Relaxed structures: Pm-3m MgPd(111) on Fd-3m Pd13Te3(111)

4 cells of MgPd(111) on 1 of Pd13Te3(111), with [1-10] along [10-1]; the film is strained by +1.4% and +1.4% in the plane and −0.6% along its normal. The learned potential PET-MAD placed the film on the substrate, for up to three pairs of terminations. DFT then relaxed up to 6 Å on each side of the interface, with the rest of the substrate held and the rest of the film rigid, and the same atoms of each slab alone.

The interface (28 Mg, 80 Pd and 12 Te atoms), relaxed in r2SCAN+rVV10:
120
Lattice="9.0118 0 0 -4.5059 7.8044 0 0 0 40.32" pbc="T T F"
Pd 0.006 2.636 7.296
Pd 4.512 2.607 7.291
Pd -2.228 6.501 7.298
Pd 2.244 6.498 7.295
Te -2.241 3.914 7.778
Te 2.255 3.911 7.781
Te 0.009 7.799 7.778
Pd 0.005 0.01 8.068
Pd 2.339 1.351 8.633
Pd 6.684 1.353 8.638
Pd 4.511 5.118 8.637
Pd 0.005 5.207 8.808
Pd 0.005 2.393 9.899
Pd -2.43 6.61 9.902
Pd 2.438 6.613 9.902
Pd 4.508 2.605 9.97
Pd -2.158 3.956 10.455
Pd 2.164 3.959 10.457
Pd 0.003 7.702 10.455
Te 0.004 0 10.682
Te 0.001 5.203 11.545
Pd 2.267 1.31 11.553
Pd 6.749 1.312 11.554
Pd 4.508 5.191 11.556
Te 4.506 2.602 12.483
Pd 0 2.734 12.577
Pd -2.138 6.437 12.577
Pd 2.138 6.437 12.577
Pd 0 0 13.171
Pd 4.506 0.218 13.325
Pd 2.442 3.793 13.325
Pd 6.57 3.793 13.325
Pd 0 5.203 14.322
Pd 2.138 1.234 14.416
Pd 6.874 1.234 14.416
Pd 4.506 5.336 14.416
Te 0 2.602 15.242
Pd 4.506 2.602 15.242
Te -2.253 6.504 15.242
Te 2.253 6.504 15.242
Pd 9.001 0.006 16.113
Pd -2.146 3.97 16.062
Pd 2.163 3.953 16.056
Pd -0.009 7.681 16.059
Pd 2.42 1.399 17.141
Pd 6.569 1.407 17.128
Pd 4.507 4.997 17.141
Pd 0.017 5.198 17.238
Pd -0.012 2.507 17.916
Pd -2.326 6.544 17.925
Pd 2.342 6.552 17.916
Te 4.496 2.597 17.992
Te 0.002 0.004 18.773
Pd 4.511 0.025 18.954
Pd 2.256 3.893 18.96
Pd 6.72 3.889 18.957
Te -0.022 5.2 19.76
Pd 2.107 1.212 19.876
Pd 6.908 1.218 19.867
Pd 4.487 5.378 19.875
Pd 4.504 2.602 20.655
Pd 0.013 2.726 20.843
Pd -2.155 6.432 20.845
Pd 2.126 6.436 20.836
Mg 4.497 0.115 21.599
Mg 2.359 3.844 21.608
Mg 6.662 3.831 21.601
Mg 4.5 7.797 21.647
Pd 2.248 1.292 22.622
Pd 6.763 1.286 22.619
Pd 0.001 5.196 22.59
Pd 4.518 5.198 22.622
Mg 4.504 2.595 23.436
Mg 0.002 2.595 23.471
Mg -2.247 6.496 23.471
Mg 2.256 6.492 23.467
Pd -2.246 3.892 24.342
Pd 2.255 3.894 24.348
Pd 0.008 7.793 24.341
Pd -4.499 7.794 24.365
Mg 2.26 1.294 25.266
Mg 6.764 1.291 25.265
Mg 0.005 5.193 25.258
Mg 4.508 5.19 25.265
Pd 0.003 2.596 26.176
Pd 4.508 2.593 26.159
Pd -2.251 6.495 26.18
Pd 2.253 6.493 26.175
Mg 2.251 3.896 27.058
Mg 6.757 3.896 27.058
Mg -0.002 7.798 27.058
Mg 4.504 7.798 27.058
Pd 2.251 1.295 27.96
Pd 6.757 1.295 27.96
Pd -0.002 5.197 27.96
Pd 4.504 5.197 27.96
Mg -0.001 2.595 28.872
Mg 4.505 2.595 28.872
Mg -2.254 6.497 28.872
Mg 2.251 6.497 28.872
Pd 2.252 3.897 29.724
Pd 6.758 3.897 29.724
Pd -0.001 7.799 29.724
Pd 4.505 7.799 29.724
Mg 2.252 1.295 30.597
Mg 6.758 1.295 30.597
Mg -0.001 5.197 30.597
Mg 4.505 5.197 30.597
Pd 0.002 2.598 31.6
Pd 4.508 2.598 31.6
Pd -2.251 6.5 31.6
Pd 2.255 6.5 31.6
Mg -2.251 3.899 32.471
Mg 2.255 3.899 32.471
Mg -4.504 7.801 32.471
Mg 0.002 7.801 32.471
Pd 2.255 1.299 33.079
Pd 6.761 1.299 33.079
Pd 0.002 5.201 33.079
Pd 4.507 5.201 33.079

The strained slab of Pm-3m MgPd(111) alone (28 Mg and 28 Pd atoms), relaxed in r2SCAN+rVV10:
56
Lattice="9.0118 0 0 -4.5059 7.8044 0 0 0 25.6" pbc="T T F"
Mg -2.229 3.884 7.122
Mg 2.279 3.884 7.123
Mg -4.481 7.786 7.122
Mg 0.026 7.788 7.123
Pd 2.285 1.279 8.095
Pd 6.79 1.279 8.095
Pd 0.032 5.181 8.095
Pd 4.537 5.182 8.095
Mg 0.022 2.584 8.823
Mg 4.528 2.585 8.825
Mg -2.23 6.487 8.823
Mg 2.275 6.487 8.824
Pd -2.237 3.889 9.78
Pd 2.268 3.889 9.78
Pd -4.491 7.791 9.779
Pd 0.015 7.791 9.78
Mg 2.27 1.284 10.698
Mg 6.777 1.284 10.698
Mg 0.018 5.187 10.698
Mg 4.524 5.186 10.698
Pd 0.017 2.585 11.575
Pd 4.523 2.584 11.576
Pd -2.236 6.487 11.575
Pd 2.27 6.487 11.575
Mg 2.258 3.891 12.472
Mg 6.764 3.891 12.472
Mg 0.005 7.793 12.472
Mg 4.511 7.793 12.472
Pd 2.258 1.29 13.374
Pd 6.764 1.29 13.374
Pd 0.005 5.192 13.374
Pd 4.511 5.192 13.374
Mg 0.006 2.59 14.286
Mg 4.511 2.59 14.286
Mg -2.247 6.492 14.286
Mg 2.258 6.492 14.286
Pd -2.247 3.892 15.138
Pd 2.259 3.892 15.138
Pd -4.5 7.794 15.138
Pd 0.006 7.794 15.138
Mg 2.259 1.29 16.011
Mg 6.765 1.29 16.011
Mg 0.006 5.192 16.011
Mg 4.512 5.192 16.011
Pd 0.009 2.593 17.014
Pd 4.515 2.593 17.014
Pd -2.244 6.495 17.014
Pd 2.262 6.495 17.014
Mg -2.244 3.894 17.885
Mg 2.262 3.894 17.885
Mg -4.497 7.796 17.885
Mg 0.009 7.796 17.885
Pd 2.262 1.294 18.493
Pd 6.768 1.294 18.493
Pd 0.009 5.196 18.493
Pd 4.514 5.196 18.493

The interface (28 Mg, 80 Pd and 12 Te atoms), relaxed in r2SCAN+rVV10:
120
Lattice="9.0118 0 0 -4.5059 7.8044 0 0 0 40.32" pbc="T T F"
Pd 0.006 2.636 7.18
Pd 4.512 2.607 7.175
Pd -2.228 6.501 7.182
Pd 2.244 6.498 7.179
Te -2.241 3.914 7.662
Te 2.255 3.911 7.665
Te 0.009 7.799 7.662
Pd 0.005 0.01 7.952
Pd 2.339 1.351 8.518
Pd 6.684 1.353 8.522
Pd 4.511 5.118 8.521
Pd 0.005 5.207 8.692
Pd 0.005 2.393 9.783
Pd -2.43 6.61 9.786
Pd 2.438 6.613 9.786
Pd 4.508 2.605 9.854
Pd -2.158 3.956 10.339
Pd 2.164 3.959 10.341
Pd 0.003 7.702 10.339
Te 0.004 0 10.566
Pd 2.267 1.31 11.437
Pd 6.749 1.312 11.438
Te 0.001 5.203 11.429
Pd 4.508 5.191 11.44
Te 4.506 2.602 12.367
Pd 0 2.734 12.461
Pd -2.138 6.437 12.461
Pd 2.138 6.437 12.461
Pd 0 0 13.055
Pd 4.506 0.218 13.209
Pd 2.442 3.793 13.209
Pd 6.57 3.793 13.209
Pd 0 5.203 14.206
Pd 2.138 1.234 14.3
Pd 6.874 1.234 14.3
Pd 4.506 5.336 14.3
Te 0 2.602 15.126
Pd 4.506 2.602 15.126
Te -2.253 6.504 15.126
Te 2.253 6.504 15.126
Pd 2.173 3.946 15.938
Pd -2.159 3.963 15.942
Pd -0.008 7.694 15.939
Pd 9.007 0.002 16.07
Pd 2.446 1.411 17.023
Pd 6.56 1.414 17.007
Pd 4.505 4.968 17.022
Pd 0.016 5.197 17.038
Pd -0.003 2.481 17.789
Pd -2.359 6.557 17.785
Pd 2.362 6.564 17.79
Te 4.508 2.59 17.943
Te 0.005 0.002 18.824
Pd 4.497 0.015 18.82
Pd 2.264 3.898 18.802
Pd 6.73 3.891 18.825
Te -0.016 5.196 19.514
Pd 6.869 1.224 19.779
Pd 2.131 1.254 19.788
Pd 4.486 5.34 19.785
Pd 4.513 2.604 20.528
Pd -0.011 2.801 20.6
Pd -2.088 6.413 20.589
Pd 2.062 6.395 20.597
Pd 4.489 7.803 21.544
Pd 2.333 3.844 21.639
Pd 4.5 0.094 21.651
Pd 6.68 3.871 21.657
Mg 2.224 1.283 22.372
Mg 6.772 1.299 22.365
Mg 0.006 5.206 22.417
Mg 4.498 5.224 22.369
Pd 4.502 2.6 23.327
Pd 0.002 2.588 23.365
Pd -2.264 6.504 23.364
Pd 2.269 6.514 23.362
Mg 4.505 0.007 24.231
Mg 9.008 0.002 24.215
Mg 2.258 3.9 24.225
Mg 6.75 3.895 24.234
Pd 2.244 1.302 25.123
Pd 6.756 1.3 25.118
Pd -0.005 5.204 25.118
Pd 4.5 5.209 25.123
Mg -0.012 2.606 26.02
Mg 4.499 2.604 26.006
Mg -2.261 6.508 26.023
Mg 2.242 6.509 26.019
Pd 4.493 0.006 26.925
Pd 8.999 0.006 26.925
Pd 2.24 3.908 26.925
Pd 6.746 3.908 26.925
Mg 2.24 1.307 27.827
Mg 6.746 1.307 27.827
Mg -0.013 5.209 27.827
Mg 4.493 5.209 27.827
Pd -0.012 2.607 28.717
Pd 4.494 2.607 28.717
Pd -2.265 6.51 28.717
Pd 2.241 6.51 28.717
Mg 4.494 0.006 29.58
Mg 9 0.006 29.58
Mg 2.241 3.908 29.58
Mg 6.747 3.908 29.58
Pd 2.243 1.308 30.505
Pd 6.748 1.308 30.505
Pd -0.01 5.21 30.505
Pd 4.495 5.21 30.505
Mg -0.009 2.61 31.453
Mg 4.497 2.61 31.453
Mg -2.262 6.512 31.453
Mg 2.244 6.512 31.453
Pd 4.496 0.009 32.179
Pd 9.002 0.009 32.179
Pd 2.243 3.911 32.179
Pd 6.749 3.911 32.179
Mg 2.245 1.31 33.192
Mg 6.751 1.31 33.192
Mg -0.008 5.213 33.192
Mg 4.498 5.213 33.192

The strained slab of Pm-3m MgPd(111) alone (28 Mg and 28 Pd atoms), relaxed in r2SCAN+rVV10:
56
Lattice="9.0118 0 0 -4.5059 7.8044 0 0 0 25.6" pbc="T T F"
Pd 4.498 0.004 7.09
Pd 9.004 0.004 7.09
Pd 2.245 3.906 7.09
Pd 6.751 3.906 7.09
Mg 2.252 1.301 7.66
Mg 6.758 1.301 7.66
Mg -0.001 5.203 7.66
Mg 4.505 5.203 7.66
Pd 0.003 2.599 8.599
Pd 4.509 2.599 8.599
Pd -2.249 6.501 8.599
Pd 2.256 6.501 8.599
Mg -2.248 3.898 9.566
Mg 2.258 3.898 9.566
Mg -4.501 7.8 9.566
Mg 0.005 7.8 9.566
Pd 2.256 1.297 10.434
Pd 6.762 1.297 10.434
Pd 0.003 5.2 10.434
Pd 4.509 5.2 10.434
Mg -0.006 2.602 11.304
Mg 4.5 2.602 11.304
Mg -2.259 6.505 11.304
Mg 2.247 6.505 11.304
Pd 2.25 3.901 12.228
Pd 6.756 3.901 12.228
Pd -0.003 7.803 12.228
Pd 4.503 7.803 12.228
Mg 2.25 1.299 13.13
Mg 6.756 1.299 13.13
Mg -0.003 5.202 13.13
Mg 4.503 5.202 13.13
Pd -0.002 2.6 14.02
Pd 4.504 2.6 14.02
Pd -2.255 6.502 14.02
Pd 2.251 6.502 14.02
Mg 2.251 3.901 14.883
Mg 6.757 3.901 14.883
Mg -0.002 7.803 14.883
Mg 4.504 7.803 14.883
Pd 2.252 1.3 15.807
Pd 6.758 1.3 15.807
Pd -0.001 5.202 15.807
Pd 4.505 5.202 15.807
Mg 0.001 2.603 16.756
Mg 4.507 2.603 16.756
Mg -2.252 6.505 16.756
Mg 2.254 6.505 16.756
Pd 0 0.001 17.482
Pd 4.506 0.001 17.482
Pd -2.253 3.904 17.482
Pd 2.253 3.904 17.482
Mg 2.255 1.303 18.494
Mg 6.761 1.303 18.494
Mg 0.002 5.205 18.494
Mg 4.508 5.205 18.494

The interface (28 Mg, 80 Pd and 12 Te atoms), relaxed in r2SCAN+rVV10:
120
Lattice="9.0118 0 0 -4.5059 7.8044 0 0 0 40.32" pbc="T T F"
Pd 0 2.679 7.173
Pd -2.192 6.479 7.173
Pd 2.201 6.478 7.176
Te 4.511 0.044 7.773
Te 2.291 3.887 7.773
Te 6.726 3.892 7.776
Pd 0.005 0.01 7.94
Pd 2.326 1.346 8.54
Pd 6.694 1.346 8.54
Pd 4.505 5.132 8.544
Pd 0.002 5.209 8.663
Pd 4.511 2.604 9.75
Pd 0.004 2.399 9.773
Pd -2.429 6.608 9.775
Pd 2.43 6.611 9.777
Pd -2.153 3.959 10.405
Pd 2.161 3.959 10.402
Pd -0.001 7.697 10.403
Te 0.001 0.001 10.561
Pd 2.266 1.312 11.437
Pd 6.747 1.313 11.438
Te 0.002 5.202 11.44
Pd 4.508 5.191 11.44
Te 4.506 2.602 12.362
Pd 0 2.734 12.456
Pd -2.138 6.437 12.456
Pd 2.138 6.437 12.456
Pd 0 0 13.05
Pd 4.506 0.218 13.205
Pd 2.442 3.793 13.205
Pd 6.57 3.793 13.205
Pd 0 5.203 14.202
Pd 2.138 1.234 14.296
Pd 6.874 1.234 14.296
Pd 4.506 5.336 14.296
Te 0 2.602 15.121
Pd 4.506 2.602 15.121
Te -2.253 6.504 15.121
Te 2.253 6.504 15.121
Pd -2.216 3.976 15.942
Pd 2.228 3.968 15.941
Pd -0.002 7.641 15.986
Pd -0.009 0.045 16.074
Pd 2.419 1.411 17.047
Pd 6.584 1.408 17.038
Pd 0.009 5.02 17.003
Pd 4.495 5.271 17.055
Te 4.51 2.862 17.691
Pd -0.009 2.401 17.804
Pd 2.215 6.545 17.928
Pd -2.247 6.551 17.904
Pd 4.494 0.566 18.761
Te 4.485 7.746 18.819
Pd 2.375 3.766 18.864
Pd 6.619 3.776 18.883
Te -0.041 5.961 19.293
Pd 2.135 1.087 19.921
Pd 6.847 1.085 19.926
Pd 4.484 5.208 19.868
Pd -0.001 3.679 20.155
Pd 4.497 2.518 20.723
Pd -2.114 5.992 20.943
Pd 2.055 5.989 20.925
Pd -0.014 1.541 21.445
Mg -0.019 7.717 21.596
Mg 2.196 3.354 21.667
Mg 6.799 3.351 21.664
Mg 4.471 6.95 21.795
Pd 4.498 4.585 22.692
Pd -0.015 4.851 22.699
Pd 2.223 0.748 22.767
Pd 6.756 0.751 22.768
Mg 4.484 2.098 23.523
Mg -2.271 5.995 23.592
Mg 2.231 5.996 23.587
Mg -0.018 2.218 23.777
Pd -0.019 7.332 24.431
Pd 2.266 3.426 24.468
Pd 6.711 3.42 24.466
Pd 4.488 7.334 24.473
Mg 2.245 0.815 25.395
Mg 6.727 0.811 25.396
Mg -0.022 4.745 25.381
Mg 4.486 4.738 25.374
Pd 4.483 2.131 26.271
Pd -2.278 6.024 26.302
Pd 2.226 6.022 26.299
Pd -0.023 2.12 26.359
Mg 2.224 3.426 27.181
Mg 6.73 3.426 27.181
Mg -0.029 7.329 27.181
Mg 4.477 7.329 27.181
Pd 2.224 0.825 28.083
Pd 6.73 0.825 28.083
Pd -0.029 4.727 28.083
Pd 4.477 4.727 28.083
Mg -0.029 2.125 28.995
Mg 4.477 2.125 28.995
Mg -2.282 6.027 28.995
Mg 2.224 6.027 28.995
Pd 2.224 3.427 29.847
Pd 6.73 3.427 29.847
Pd -0.029 7.329 29.847
Pd 4.477 7.329 29.847
Mg 2.225 0.825 30.72
Mg 6.731 0.825 30.72
Mg -0.028 4.727 30.72
Mg 4.478 4.727 30.72
Pd -0.025 2.128 31.723
Pd 4.481 2.128 31.723
Pd -2.278 6.03 31.723
Pd 2.228 6.03 31.723
Mg 2.228 3.429 32.594
Mg 6.734 3.429 32.594
Mg -0.025 7.332 32.594
Mg 4.481 7.332 32.594
Pd 2.227 0.829 33.202
Pd 6.733 0.829 33.202
Pd -0.026 4.732 33.202
Pd 4.48 4.732 33.202
